Relaxed point defects in SmPdAl (Pnma)

Each is one defect in a periodic cell, named by the atoms that it adds and removes. Nearby atoms may have rearranged, and its site needn't be the most stable one. Unless it was free, the lattice is the bulk crystal's, which may come from another functional.

One interstitial H atom (Al8HPd8Sm8), relaxed in r2SCAN with the lattice free:
25
Lattice="7.0739 4.4461 0.11 -14.1478 0 -0.22 -6.9521 -8.8923 7.7789" pbc="T T T"
Al -4.538 3.362 0.388
Al 2.502 3.362 0.611
Pd -1.935 3.362 0.846
Pd 5.063 3.362 0.991
Sm -6.821 1.16 1.31
Sm 0.253 1.118 1.42
Sm -3.261 1.201 2.515
Sm 3.813 1.077 2.625
Pd -12.534 -1.084 2.912
Pd -5.433 -1.084 2.959
H -10.77 -1.084 3.136
Al -7.993 -1.084 3.326
Al -0.929 -1.084 3.392
Al -13.086 -3.313 4.239
Al -6.012 -3.302 4.349
Pd -8.577 -3.313 4.741
Pd -1.504 -3.302 4.851
Sm -17.792 -5.53 5.227
Sm -10.764 -5.53 5.173
Sm -14.326 -5.53 6.243
Sm -7.226 -5.53 6.325
Pd -19.169 -7.767 6.664
Pd -12.096 -7.741 6.774
Al -16.594 -7.781 7.157
Al -9.52 -7.726 7.267
